Relaxed structures from a DFT study of Co on Si's site in Si (Fd-3m)

They can include metastable forms and reference structures, such as a clean host or a free molecule. Learned potentials proposed many of the starting structures, and made any amorphous part.

A periodic cell (CoSi215, net moment 1 μB), relaxed in HSE06:
216
Lattice="16.3327 0 0 0 0 16.3327 0 -16.3327 0" pbc="T T T"
Si 0.68 -15.652 0.689
Si 11.584 -15.655 0.696
Si 6.109 -15.65 0.696
Si 3.397 -12.932 0.687
Si 8.848 -12.934 0.682
Si 14.294 -12.937 0.69
Si 0.677 -10.202 0.674
Si 6.126 -10.212 0.68
Si 11.568 -10.211 0.68
Si 3.405 -7.489 0.673
Si 8.847 -7.486 0.681
Si 14.288 -7.482 0.673
Si 0.683 -4.769 0.674
Si 6.125 -4.761 0.68
Si 11.568 -4.76 0.68
Si 3.4 -2.035 0.69
Si 8.846 -2.038 0.682
Si 14.296 -2.04 0.687
Si 10.212 -14.293 2.045
Si 2.043 -11.554 2.035
Si 7.483 -11.575 2.042
Si 12.931 -11.57 2.042
Si 10.206 -8.851 2.041
Si 4.768 -8.845 2.038
Si 15.65 -8.84 2.034
Si 2.043 -6.132 2.034
Si 7.488 -6.121 2.041
Si 12.926 -6.127 2.038
Si 4.763 -3.402 2.043
Si 10.21 -3.397 2.042
Si 15.651 -3.418 2.036
Si 7.481 -0.679 2.045
Si 4.734 -14.295 2.071
Si 15.659 -14.293 2.059
Si 2.034 -0.679 2.059
Si 12.959 -0.677 2.071
Si 8.847 -15.652 3.404
Si 0.672 -12.898 3.4
Si 6.118 -12.932 3.408
Si 11.578 -12.937 3.406
Si 3.404 -10.201 3.401
Si 8.848 -10.216 3.403
Si 14.282 -10.191 3.394
Si 0.68 -7.486 3.398
Si 6.132 -7.489 3.4
Si 11.562 -7.482 3.4
Si 3.411 -4.781 3.394
Si 8.845 -4.756 3.403
Si 14.289 -4.771 3.401
Si 0.689 -2.073 3.4
Si 6.115 -2.035 3.406
Si 11.576 -2.04 3.408
Si 14.347 -15.664 3.459
Si 3.346 -15.641 3.459
Si 7.482 -14.294 4.765
Si 12.947 -14.293 4.771
Si 1.982 -14.226 4.822
Si 4.77 -11.554 4.762
Si 10.211 -11.576 4.764
Si 15.644 -11.539 4.756
Si 2.043 -8.841 4.762
Si 7.492 -8.849 4.763
Si 12.922 -8.84 4.762
Si 4.772 -6.132 4.762
Si 10.201 -6.123 4.763
Si 15.65 -6.131 4.762
Si 2.05 -3.432 4.756
Si 7.482 -3.396 4.764
Si 12.924 -3.418 4.762
Si 4.746 -0.679 4.771
Si 10.211 -0.678 4.765
Si 15.711 -0.745 4.822
Co 0.681 -15.652 6.125
Si 6.116 -15.652 6.125
Si 11.578 -15.652 6.125
Si 3.405 -12.899 6.133
Si 8.847 -12.934 6.125
Si 14.289 -12.899 6.117
Si 0.68 -10.195 6.125
Si 6.131 -10.203 6.128
Si 11.562 -10.203 6.122
Si 3.407 -7.486 6.125
Si 8.847 -7.486 6.125
Si 14.286 -7.486 6.125
Si 0.68 -4.777 6.125
Si 6.131 -4.769 6.122
Si 11.563 -4.769 6.128
Si 3.405 -2.073 6.117
Si 14.289 -2.073 6.133
Si 8.847 -2.038 6.125
Si 15.711 -14.226 7.427
Si 1.982 -0.746 7.428
Si 4.746 -14.293 7.479
Si 10.211 -14.294 7.484
Si 7.482 -11.576 7.486
Si 12.924 -11.554 7.487
Si 2.05 -11.54 7.494
Si 4.772 -8.84 7.488
Si 10.201 -8.849 7.487
Si 15.65 -8.841 7.488
Si 2.043 -6.131 7.488
Si 7.492 -6.123 7.487
Si 12.922 -6.132 7.488
Si 4.77 -3.418 7.487
Si 10.211 -3.396 7.486
Si 15.644 -3.432 7.494
Si 7.482 -0.678 7.484
Si 12.947 -0.679 7.479
Si 3.346 -15.664 8.791
Si 8.847 -15.652 8.846
Si 14.347 -15.641 8.791
Si 0.689 -12.899 8.849
Si 6.115 -12.937 8.844
Si 11.576 -12.932 8.842
Si 8.845 -10.216 8.847
Si 14.289 -10.201 8.849
Si 6.132 -7.483 8.849
Si 11.562 -7.49 8.849
Si 3.404 -4.771 8.849
Si 8.848 -4.756 8.847
Si 0.672 -2.074 8.85
Si 6.118 -2.04 8.842
Si 11.578 -2.035 8.844
Si 3.411 -10.191 8.855
Si 0.68 -7.486 8.852
Si 14.282 -4.781 8.856
Si 2.034 -14.293 10.191
Si 7.481 -14.293 10.205
Si 12.959 -14.295 10.179
Si 4.763 -11.57 10.207
Si 10.21 -11.575 10.208
Si 15.651 -11.554 10.214
Si 7.488 -8.851 10.209
Si 2.043 -8.84 10.216
Si 12.926 -8.845 10.212
Si 4.768 -6.127 10.212
Si 10.206 -6.121 10.209
Si 15.65 -6.132 10.216
Si 2.043 -3.418 10.214
Si 7.483 -3.397 10.208
Si 12.931 -3.402 10.207
Si 4.734 -0.677 10.179
Si 10.212 -0.679 10.205
Si 15.659 -0.679 10.191
Si 0.68 -15.652 11.56
Si 6.109 -15.655 11.554
Si 11.584 -15.65 11.553
Si 3.4 -12.937 11.56
Si 8.846 -12.934 11.568
Si 14.296 -12.932 11.562
Si 0.683 -10.203 11.575
Si 6.125 -10.211 11.57
Si 11.568 -10.212 11.57
Si 3.405 -7.483 11.576
Si 8.847 -7.486 11.569
Si 14.288 -7.489 11.576
Si 0.677 -4.77 11.576
Si 6.126 -4.76 11.57
Si 11.568 -4.761 11.57
Si 3.397 -2.04 11.562
Si 8.848 -2.038 11.568
Si 14.294 -2.035 11.56
Si 4.761 -14.293 12.926
Si 10.214 -14.293 12.924
Si 15.654 -14.294 12.927
Si 2.041 -11.576 12.927
Si 7.487 -11.572 12.931
Si 12.93 -11.575 12.928
Si 4.764 -8.851 12.932
Si 10.208 -8.847 12.93
Si 15.651 -8.849 12.937
Si 2.043 -6.123 12.937
Si 7.486 -6.125 12.93
Si 12.929 -6.121 12.932
Si 4.763 -3.397 12.928
Si 10.207 -3.4 12.931
Si 15.652 -3.396 12.927
Si 2.04 -0.678 12.927
Si 7.479 -0.679 12.924
Si 12.933 -0.679 12.926
Si 3.401 -15.652 14.291
Si 8.847 -15.652 14.291
Si 14.292 -15.652 14.291
Si 0.68 -12.934 14.291
Si 6.124 -12.934 14.29
Si 11.57 -12.934 14.292
Si 3.403 -10.216 14.29
Si 8.847 -10.209 14.291
Si 14.291 -10.216 14.293
Si 0.68 -7.486 14.291
Si 6.124 -7.486 14.291
Si 11.569 -7.486 14.291
Si 3.403 -4.756 14.293
Si 8.847 -4.763 14.291
Si 14.291 -4.756 14.29
Si 0.68 -2.038 14.291
Si 6.124 -2.038 14.292
Si 11.57 -2.038 14.29
Si 2.043 -8.849 15.646
Si 15.651 -6.123 15.646
Si 2.04 -14.294 15.656
Si 7.479 -14.293 15.659
Si 12.933 -14.293 15.656
Si 4.763 -11.575 15.655
Si 10.207 -11.572 15.651
Si 15.652 -11.576 15.656
Si 12.929 -8.85 15.65
Si 7.485 -8.847 15.652
Si 4.764 -6.121 15.65
Si 10.208 -6.124 15.653
Si 2.041 -3.396 15.656
Si 7.487 -3.4 15.652
Si 12.93 -3.397 15.655
Si 4.761 -0.679 15.656
Si 10.214 -0.679 15.659
Si 15.654 -0.678 15.656

A periodic cell (CoSi215, charge -2, net moment 3 μB), relaxed in HSE06:
216
Lattice="16.3327 0 0 0 0 16.3327 0 -16.3327 0" pbc="T T T"
Si 0.678 -15.654 0.675
Si 6.128 -15.653 0.684
Si 11.571 -15.652 0.678
Si 3.4 -12.933 0.679
Si 8.848 -12.931 0.679
Si 14.291 -12.932 0.678
Si 0.68 -10.205 0.684
Si 6.124 -10.209 0.68
Si 11.57 -10.21 0.679
Si 3.401 -7.485 0.679
Si 8.848 -7.485 0.68
Si 14.292 -7.489 0.684
Si 0.68 -4.762 0.678
Si 6.123 -4.763 0.679
Si 11.571 -4.761 0.679
Si 3.4 -2.042 0.678
Si 8.843 -2.041 0.684
Si 14.293 -2.04 0.675
Si 4.762 -14.292 2.042
Si 10.21 -14.292 2.041
Si 15.652 -14.294 2.042
Si 2.04 -11.571 2.042
Si 7.486 -11.57 2.042
Si 12.931 -11.571 2.041
Si 4.762 -8.847 2.042
Si 10.209 -8.847 2.042
Si 15.652 -8.847 2.042
Si 2.04 -6.123 2.041
Si 7.486 -6.124 2.042
Si 12.931 -6.123 2.042
Si 4.762 -3.402 2.041
Si 10.21 -3.402 2.042
Si 15.652 -3.4 2.042
Si 2.039 -0.681 2.042
Si 7.486 -0.681 2.042
Si 12.932 -0.681 2.042
Si 3.4 -15.652 3.405
Si 8.843 -15.653 3.399
Si 14.293 -15.654 3.408
Si 0.68 -12.932 3.405
Si 6.123 -12.931 3.404
Si 11.571 -12.933 3.404
Si 3.401 -10.21 3.404
Si 8.848 -10.209 3.404
Si 14.292 -10.205 3.399
Si 0.68 -7.489 3.399
Si 6.124 -7.485 3.404
Si 11.57 -7.485 3.404
Si 3.4 -4.761 3.404
Si 8.848 -4.763 3.404
Si 14.291 -4.762 3.406
Si 0.678 -2.04 3.408
Si 6.128 -2.041 3.399
Si 11.571 -2.042 3.406
Si 2.033 -14.3 4.773
Si 7.485 -14.292 4.766
Si 12.93 -14.292 4.769
Si 4.76 -11.573 4.767
Si 10.209 -11.571 4.765
Si 15.649 -11.563 4.758
Si 2.041 -8.848 4.766
Si 7.486 -8.847 4.765
Si 12.931 -8.846 4.766
Si 4.762 -6.123 4.765
Si 10.211 -6.122 4.767
Si 15.655 -6.131 4.758
Si 2.041 -3.402 4.769
Si 7.486 -3.402 4.766
Si 12.939 -3.394 4.773
Si 4.77 -0.684 4.758
Si 10.202 -0.678 4.758
Si 15.652 -0.681 4.777
Si 0.677 -15.655 6.148
Si 6.122 -15.652 6.127
Si 11.564 -15.663 6.12
Si 3.398 -12.934 6.129
Si 8.848 -12.933 6.127
Si 14.302 -12.925 6.12
Si 0.68 -10.211 6.127
Si 6.123 -10.21 6.126
Si 11.571 -10.21 6.127
Si 3.4 -7.484 6.127
Si 8.848 -7.485 6.126
Si 14.291 -7.483 6.127
Si 0.67 -4.768 6.12
Si 6.123 -4.761 6.127
Si 11.573 -4.76 6.129
Si 3.407 -2.031 6.12
Si 8.849 -2.042 6.127
Si 14.294 -2.039 6.148
Si 4.754 -14.3 7.495
Si 10.213 -14.292 7.486
Si 15.62 -14.3 7.494
Si 2.033 -11.579 7.495
Si 7.485 -11.571 7.487
Si 12.93 -11.575 7.486
Si 4.762 -8.848 7.487
Si 10.21 -8.846 7.487
Si 15.652 -8.847 7.488
Si 2.041 -6.119 7.486
Si 7.486 -6.123 7.487
Si 12.939 -6.115 7.495
Si 4.758 -3.402 7.486
Si 10.217 -3.394 7.495
Si 15.684 -3.394 7.495
Si 2.033 -0.712 7.494
Si 7.486 -0.681 7.488
Si 12.938 -0.649 7.494
Si 8.852 -15.654 8.849
Si 6.122 -12.932 8.847
Si 3.4 -10.211 8.847
Si 8.843 -10.205 8.848
Si 14.293 -10.213 8.849
Si 0.678 -7.481 8.849
Si 6.128 -7.49 8.848
Si 11.571 -7.483 8.847
Si 8.849 -4.762 8.847
Si 6.119 -2.04 8.849
Si 3.38 -15.655 8.85
Si 14.316 -15.678 8.872
Si 0.677 -12.953 8.85
Si 11.564 -12.926 8.858
Si 3.407 -4.768 8.858
Si 14.294 -4.741 8.85
Si 0.655 -2.017 8.872
Si 11.592 -2.039 8.85
Si 2.033 -14.3 10.24
Si 7.486 -14.294 10.208
Si 12.938 -14.3 10.176
Si 4.77 -11.563 10.211
Si 10.202 -11.563 10.205
Si 15.652 -11.582 10.208
Si 2.039 -8.847 10.208
Si 7.486 -8.847 10.208
Si 12.932 -8.847 10.208
Si 4.769 -6.131 10.205
Si 10.202 -6.131 10.211
Si 15.652 -6.112 10.208
Si 2.033 -3.394 10.176
Si 7.486 -3.401 10.208
Si 12.938 -3.394 10.24
Si 4.751 -0.681 10.208
Si 10.221 -0.681 10.208
Co 15.652 -0.681 10.208
Si 0.655 -15.678 11.544
Si 14.316 -2.016 11.544
Si 6.119 -15.654 11.567
Si 11.592 -15.655 11.566
Si 14.294 -12.953 11.566
Si 3.407 -12.926 11.558
Si 8.849 -12.932 11.569
Si 0.678 -10.213 11.567
Si 6.128 -10.205 11.568
Si 11.571 -10.211 11.569
Si 3.4 -7.483 11.569
Si 8.843 -7.489 11.568
Si 14.293 -7.481 11.567
Si 6.122 -4.762 11.569
Si 11.564 -4.768 11.558
Si 0.677 -4.741 11.566
Si 3.38 -2.039 11.566
Si 8.852 -2.04 11.567
Si 4.758 -14.292 12.93
Si 10.217 -14.3 12.921
Si 15.683 -14.3 12.922
Si 2.041 -11.575 12.93
Si 7.486 -11.571 12.929
Si 12.939 -11.579 12.921
Si 4.762 -8.846 12.929
Si 10.21 -8.848 12.929
Si 15.652 -8.847 12.928
Si 2.033 -6.116 12.921
Si 7.485 -6.123 12.929
Si 12.93 -6.119 12.93
Si 4.754 -3.394 12.921
Si 10.213 -3.403 12.93
Si 15.62 -3.394 12.922
Si 7.486 -0.681 12.928
Si 12.938 -0.712 12.922
Si 2.033 -0.649 12.922
Si 3.407 -15.663 14.296
Si 8.849 -15.652 14.289
Si 14.294 -15.655 14.269
Si 0.67 -12.926 14.296
Si 6.123 -12.933 14.289
Si 11.573 -12.935 14.287
Si 3.4 -10.21 14.289
Si 8.848 -10.21 14.29
Si 14.291 -10.211 14.289
Si 0.68 -7.483 14.289
Si 6.123 -7.485 14.29
Si 11.571 -7.484 14.289
Si 3.398 -4.76 14.287
Si 8.848 -4.761 14.289
Si 14.302 -4.768 14.296
Si 0.677 -2.039 14.269
Si 6.122 -2.042 14.289
Si 11.564 -2.031 14.296
Si 2.041 -14.292 15.647
Si 12.939 -14.3 15.643
Si 10.211 -11.573 15.649
Si 4.76 -6.122 15.649
Si 2.033 -3.394 15.643
Si 12.93 -3.403 15.647
Si 15.652 -0.681 15.639
Si 7.486 -14.292 15.65
Si 4.762 -11.571 15.651
Si 15.655 -11.563 15.658
Si 2.04 -8.846 15.65
Si 7.486 -8.847 15.651
Si 12.931 -8.848 15.65
Si 10.209 -6.124 15.651
Si 15.649 -6.131 15.658
Si 7.485 -3.402 15.65
Si 4.769 -0.678 15.658
Si 10.202 -0.684 15.658

A periodic cell (CoSi215, charge -1, net moment 2 μB), relaxed in HSE06:
216
Lattice="16.3327 0 0 0 0 16.3327 0 -16.3327 0" pbc="T T T"
Si 0.68 -15.652 0.681
Si 6.131 -15.651 0.687
Si 11.569 -15.651 0.682
Si 3.401 -12.927 0.68
Si 8.849 -12.929 0.679
Si 14.291 -12.926 0.682
Si 0.679 -10.206 0.675
Si 6.124 -10.209 0.68
Si 11.571 -10.206 0.677
Si 3.401 -7.489 0.677
Si 8.848 -7.486 0.68
Si 14.293 -7.489 0.675
Si 0.681 -4.769 0.682
Si 6.123 -4.765 0.679
Si 11.571 -4.767 0.68
Si 3.403 -2.044 0.682
Si 8.841 -2.044 0.687
Si 14.292 -2.042 0.681
Si 4.763 -14.289 2.04
Si 10.209 -14.289 2.042
Si 15.652 -14.289 2.041
Si 2.041 -11.564 2.04
Si 7.486 -11.57 2.041
Si 12.931 -11.564 2.043
Si 4.763 -8.847 2.041
Si 10.209 -8.847 2.041
Si 15.652 -8.847 2.041
Si 2.041 -6.131 2.043
Si 7.486 -6.124 2.041
Si 12.931 -6.131 2.04
Si 4.763 -3.405 2.042
Si 10.209 -3.405 2.04
Si 15.652 -3.405 2.041
Si 2.042 -0.681 2.041
Si 7.486 -0.681 2.041
Si 12.931 -0.681 2.041
Si 3.403 -15.651 3.401
Si 8.841 -15.651 3.396
Si 14.292 -15.652 3.402
Si 0.681 -12.926 3.401
Si 6.123 -12.929 3.404
Si 11.571 -12.927 3.402
Si 3.401 -10.206 3.405
Si 8.848 -10.209 3.403
Si 14.293 -10.206 3.408
Si 0.679 -7.489 3.408
Si 6.124 -7.486 3.403
Si 11.571 -7.489 3.405
Si 3.401 -4.767 3.402
Si 8.849 -4.765 3.404
Si 14.291 -4.769 3.401
Si 0.68 -2.042 3.402
Si 6.131 -2.044 3.396
Si 11.569 -2.044 3.401
Si 4.779 -0.679 4.748
Si 10.193 -0.683 4.749
Si 2.039 -14.29 4.76
Si 7.487 -14.289 4.764
Si 12.929 -14.292 4.763
Si 4.761 -11.569 4.766
Si 10.211 -11.567 4.766
Si 15.65 -11.574 4.769
Si 2.039 -8.85 4.772
Si 7.486 -8.847 4.764
Si 12.934 -8.844 4.772
Si 4.761 -6.127 4.766
Si 10.211 -6.125 4.766
Si 15.655 -6.121 4.769
Si 2.043 -3.403 4.763
Si 7.485 -3.405 4.764
Si 12.933 -3.405 4.761
Si 15.652 -0.681 4.764
Si 0.685 -15.653 6.122
Si 6.127 -15.651 6.124
Si 11.544 -15.653 6.1
Si 3.4 -12.933 6.127
Si 8.847 -12.927 6.127
Si 14.299 -12.947 6.133
Si 0.679 -10.216 6.134
Si 6.122 -10.206 6.126
Si 11.575 -10.212 6.131
Si 3.397 -7.482 6.131
Si 8.85 -7.489 6.126
Si 14.293 -7.478 6.134
Si 6.125 -4.767 6.127
Si 11.572 -4.762 6.127
Si 0.673 -4.748 6.133
Si 3.428 -2.041 6.099
Si 8.845 -2.043 6.124
Si 14.287 -2.042 6.122
Si 2.08 -0.682 7.448
Si 12.893 -0.68 7.448
Si 4.767 -14.29 7.488
Si 10.208 -14.292 7.484
Si 15.63 -14.338 7.503
Si 2.029 -11.591 7.499
Si 7.488 -11.564 7.487
Si 12.934 -11.582 7.49
Si 4.756 -8.85 7.489
Si 10.216 -8.844 7.489
Si 15.652 -8.847 7.492
Si 2.038 -6.113 7.49
Si 7.485 -6.131 7.487
Si 12.943 -6.104 7.499
Si 4.765 -3.403 7.484
Si 10.205 -3.405 7.488
Si 15.675 -3.357 7.503
Si 7.486 -0.681 7.486
Si 14.277 -15.754 8.833
Si 3.405 -15.653 8.842
Si 8.847 -15.652 8.847
Si 6.126 -12.926 8.846
Si 3.393 -10.216 8.848
Si 8.852 -10.206 8.848
Si 6.12 -7.489 8.848
Si 11.579 -7.478 8.848
Si 8.846 -4.769 8.846
Si 6.125 -2.042 8.847
Si 11.567 -2.042 8.842
Si 0.695 -1.94 8.833
Si 0.672 -12.972 8.856
Si 11.578 -12.946 8.854
Si 14.295 -10.218 8.851
Si 0.677 -7.477 8.851
Si 3.395 -4.748 8.854
Si 14.301 -4.722 8.856
Si 2.024 -14.338 10.23
Si 7.486 -14.289 10.208
Si 12.948 -14.338 10.186
Si 4.758 -11.574 10.21
Si 10.214 -11.574 10.205
Si 15.652 -11.591 10.208
Si 2.036 -8.847 10.208
Si 7.486 -8.847 10.208
Si 12.936 -8.847 10.208
Si 4.759 -6.121 10.205
Si 10.214 -6.121 10.21
Si 15.652 -6.104 10.208
Si 2.024 -3.357 10.186
Si 7.486 -3.405 10.208
Si 12.948 -3.356 10.23
Si 4.764 -0.681 10.208
Si 10.208 -0.681 10.208
Co 15.653 -0.681 10.207
Si 0.694 -15.755 11.583
Si 6.125 -15.652 11.568
Si 11.567 -15.653 11.573
Si 14.3 -12.972 11.56
Si 3.394 -12.947 11.561
Si 8.846 -12.926 11.569
Si 0.677 -10.218 11.565
Si 6.12 -10.206 11.567
Si 11.579 -10.216 11.567
Si 3.394 -7.478 11.567
Si 8.853 -7.488 11.567
Si 14.295 -7.477 11.565
Si 6.126 -4.769 11.569
Si 0.672 -4.722 11.56
Si 11.578 -4.748 11.561
Si 3.405 -2.042 11.573
Si 8.847 -2.042 11.568
Si 14.278 -1.94 11.583
Si 4.765 -14.292 12.931
Si 10.205 -14.29 12.927
Si 15.674 -14.338 12.912
Si 2.038 -11.582 12.926
Si 7.484 -11.564 12.929
Si 12.943 -11.591 12.917
Si 10.216 -8.85 12.927
Si 4.756 -8.844 12.927
Si 15.652 -8.847 12.924
Si 2.029 -6.104 12.917
Si 7.488 -6.131 12.929
Si 12.934 -6.113 12.926
Si 4.767 -3.405 12.927
Si 10.208 -3.403 12.931
Si 15.631 -3.357 12.912
Si 7.486 -0.681 12.929
Si 2.079 -0.68 12.967
Si 12.893 -0.682 12.967
Si 3.428 -15.653 14.316
Si 8.845 -15.651 14.291
Si 14.287 -15.653 14.293
Si 0.673 -12.947 14.283
Si 6.125 -12.927 14.289
Si 11.572 -12.933 14.288
Si 3.397 -10.212 14.285
Si 8.85 -10.206 14.289
Si 14.293 -10.216 14.281
Si 0.679 -7.478 14.281
Si 6.122 -7.489 14.289
Si 11.575 -7.482 14.285
Si 3.4 -4.762 14.288
Si 8.847 -4.767 14.289
Si 14.299 -4.748 14.282
Si 0.685 -2.042 14.293
Si 6.127 -2.044 14.291
Si 11.544 -2.041 14.316
Si 4.761 -11.567 15.649
Si 10.211 -11.569 15.649
Si 15.655 -11.574 15.647
Si 12.934 -8.85 15.644
Si 2.039 -8.844 15.644
Si 4.761 -6.125 15.649
Si 10.211 -6.127 15.649
Si 15.65 -6.121 15.646
Si 2.043 -14.292 15.653
Si 7.485 -14.289 15.651
Si 12.933 -14.29 15.655
Si 7.486 -8.847 15.651
Si 2.039 -3.405 15.655
Si 7.487 -3.405 15.651
Si 12.929 -3.403 15.653
Si 4.779 -0.683 15.667
Si 10.193 -0.679 15.667
Si 15.652 -0.681 15.652

A periodic cell (CoSi215, net moment 1 μB), relaxed in HSE06:
216
Lattice="16.3327 0 0 0 0 16.3327 0 -16.3327 0" pbc="T T T"
Si 0.683 -15.65 0.687
Si 6.131 -15.651 0.678
Si 11.561 -15.65 0.687
Si 3.407 -12.926 0.682
Si 8.845 -12.929 0.677
Si 14.289 -12.922 0.687
Si 0.682 -10.201 0.678
Si 6.125 -10.208 0.68
Si 11.568 -10.206 0.677
Si 3.404 -7.488 0.677
Si 8.847 -7.486 0.68
Si 14.29 -7.492 0.678
Si 0.683 -4.772 0.687
Si 6.127 -4.764 0.677
Si 11.565 -4.768 0.682
Si 3.411 -2.043 0.687
Si 8.841 -2.043 0.678
Si 14.289 -2.043 0.687
Si 4.771 -14.289 2.038
Si 10.201 -14.289 2.045
Si 15.652 -14.286 2.041
Si 2.044 -11.562 2.038
Si 7.486 -11.569 2.041
Si 12.928 -11.562 2.045
Si 4.764 -8.847 2.041
Si 10.208 -8.847 2.041
Si 15.652 -8.847 2.041
Si 2.044 -6.132 2.045
Si 7.486 -6.125 2.041
Si 12.928 -6.132 2.038
Si 4.771 -3.405 2.045
Si 10.201 -3.405 2.038
Si 15.652 -3.407 2.041
Si 2.047 -0.68 2.041
Si 7.486 -0.68 2.041
Si 12.926 -0.68 2.041
Si 3.411 -15.65 3.396
Si 8.841 -15.651 3.404
Si 14.289 -15.65 3.396
Si 0.683 -12.922 3.396
Si 6.127 -12.929 3.406
Si 11.565 -12.926 3.401
Si 3.404 -10.206 3.406
Si 8.847 -10.208 3.403
Si 14.29 -10.201 3.404
Si 0.682 -7.492 3.404
Si 6.125 -7.486 3.403
Si 11.568 -7.488 3.406
Si 3.407 -4.768 3.401
Si 8.845 -4.764 3.406
Si 14.289 -4.772 3.396
Si 0.683 -2.043 3.396
Si 6.131 -2.043 3.404
Si 11.561 -2.043 3.396
Si 2.05 -14.282 4.747
Si 12.922 -3.411 4.747
Si 7.484 -14.291 4.771
Si 12.928 -14.289 4.756
Si 4.765 -11.568 4.766
Si 10.207 -11.568 4.768
Si 15.655 -11.562 4.758
Si 2.042 -8.848 4.771
Si 7.486 -8.847 4.764
Si 12.93 -8.845 4.771
Si 4.765 -6.126 4.767
Si 10.208 -6.125 4.766
Si 15.649 -6.131 4.758
Si 2.044 -3.404 4.756
Si 7.488 -3.403 4.771
Si 4.77 -0.677 4.758
Si 10.202 -0.683 4.758
Si 15.652 -0.68 4.751
Si 6.121 -15.652 6.131
Si 11.563 -15.651 6.109
Si 0.689 -15.644 6.095
Si 3.402 -12.931 6.125
Si 8.849 -12.93 6.131
Si 14.29 -12.924 6.109
Si 0.68 -10.211 6.131
Si 6.126 -10.207 6.127
Si 11.57 -10.21 6.131
Si 3.402 -7.483 6.131
Si 8.846 -7.487 6.127
Si 14.292 -7.482 6.131
Si 0.682 -4.77 6.109
Si 6.123 -4.763 6.131
Si 11.57 -4.763 6.125
Si 3.409 -2.043 6.109
Si 8.851 -2.041 6.131
Si 14.283 -2.05 6.095
Si 4.755 -14.294 7.493
Si 10.215 -14.296 7.487
Si 15.661 -14.288 7.454
Si 2.039 -11.578 7.493
Si 7.485 -11.57 7.489
Si 12.935 -11.576 7.487
Si 4.763 -8.848 7.489
Si 10.209 -8.846 7.49
Si 15.652 -8.847 7.49
Si 2.037 -6.118 7.487
Si 7.487 -6.124 7.49
Si 12.933 -6.115 7.493
Si 4.757 -3.397 7.487
Si 10.218 -3.399 7.493
Si 15.644 -3.405 7.454
Si 2.045 -0.672 7.454
Si 7.486 -0.68 7.49
Si 12.928 -0.689 7.454
Si 3.385 -15.659 8.848
Si 8.851 -15.654 8.849
Si 14.35 -15.71 8.782
Si 0.673 -12.947 8.848
Si 6.121 -12.933 8.849
Si 3.4 -10.212 8.849
Si 8.853 -10.214 8.849
Si 14.293 -10.211 8.849
Si 0.679 -7.482 8.849
Si 6.119 -7.479 8.849
Si 11.572 -7.482 8.849
Si 8.851 -4.761 8.849
Si 14.299 -4.746 8.848
Si 0.622 -1.982 8.782
Si 6.121 -2.04 8.849
Si 11.587 -2.034 8.848
Si 11.598 -12.959 8.85
Si 3.374 -4.734 8.85
Si 1.985 -14.348 10.219
Si 7.486 -14.292 10.208
Si 12.987 -14.347 10.196
Si 4.748 -11.585 10.21
Si 10.224 -11.585 10.205
Si 15.652 -11.578 10.208
Si 2.04 -8.847 10.208
Si 7.486 -8.847 10.208
Si 12.932 -8.847 10.208
Si 4.748 -6.109 10.205
Si 10.224 -6.109 10.21
Si 15.652 -6.116 10.208
Si 7.486 -3.401 10.208
Si 1.985 -3.346 10.196
Si 12.987 -3.346 10.22
Si 4.755 -0.68 10.208
Si 10.217 -0.68 10.208
Co 15.652 -0.68 10.208
Si 0.622 -15.71 11.634
Si 6.121 -15.654 11.566
Si 11.587 -15.659 11.567
Si 3.374 -12.959 11.565
Si 8.851 -12.933 11.567
Si 14.299 -12.947 11.567
Si 0.679 -10.211 11.566
Si 6.119 -10.214 11.567
Si 11.572 -10.212 11.567
Si 3.4 -7.482 11.567
Si 8.853 -7.479 11.567
Si 14.293 -7.482 11.566
Si 6.121 -4.761 11.567
Si 0.673 -4.746 11.567
Si 11.598 -4.735 11.565
Si 3.385 -2.034 11.567
Si 8.851 -2.04 11.566
Si 14.35 -1.983 11.634
Si 4.757 -14.296 12.928
Si 10.218 -14.294 12.923
Si 2.037 -11.576 12.928
Si 7.487 -11.57 12.926
Si 12.933 -11.578 12.923
Si 4.763 -8.846 12.926
Si 10.209 -8.848 12.926
Si 15.652 -8.847 12.926
Si 2.039 -6.115 12.923
Si 7.485 -6.124 12.926
Si 12.935 -6.118 12.928
Si 4.755 -3.4 12.923
Si 10.215 -3.397 12.928
Si 7.486 -0.68 12.926
Si 15.644 -14.288 12.962
Si 15.66 -3.405 12.962
Si 2.044 -0.689 12.962
Si 12.928 -0.672 12.962
Si 3.409 -15.651 14.306
Si 8.851 -15.652 14.284
Si 14.283 -15.644 14.321
Si 0.682 -12.924 14.306
Si 6.123 -12.93 14.285
Si 11.57 -12.931 14.29
Si 3.402 -10.21 14.285
Si 8.846 -10.207 14.289
Si 14.292 -10.211 14.284
Si 0.68 -7.482 14.284
Si 6.126 -7.487 14.289
Si 11.57 -7.483 14.285
Si 3.402 -4.763 14.29
Si 8.849 -4.763 14.285
Si 14.29 -4.77 14.306
Si 0.689 -2.05 14.321
Si 6.121 -2.041 14.284
Si 11.563 -2.043 14.307
Si 7.488 -14.291 15.644
Si 4.765 -11.568 15.648
Si 10.208 -11.568 15.649
Si 2.042 -8.845 15.644
Si 12.93 -8.848 15.644
Si 4.765 -6.125 15.649
Si 10.207 -6.126 15.648
Si 7.484 -3.403 15.644
Si 2.044 -14.289 15.66
Si 12.922 -14.283 15.669
Si 15.649 -11.563 15.658
Si 7.486 -8.847 15.651
Si 15.655 -6.131 15.658
Si 2.05 -3.411 15.669
Si 12.928 -3.404 15.66
Si 4.77 -0.683 15.657
Si 10.202 -0.677 15.658
Si 15.652 -0.68 15.665
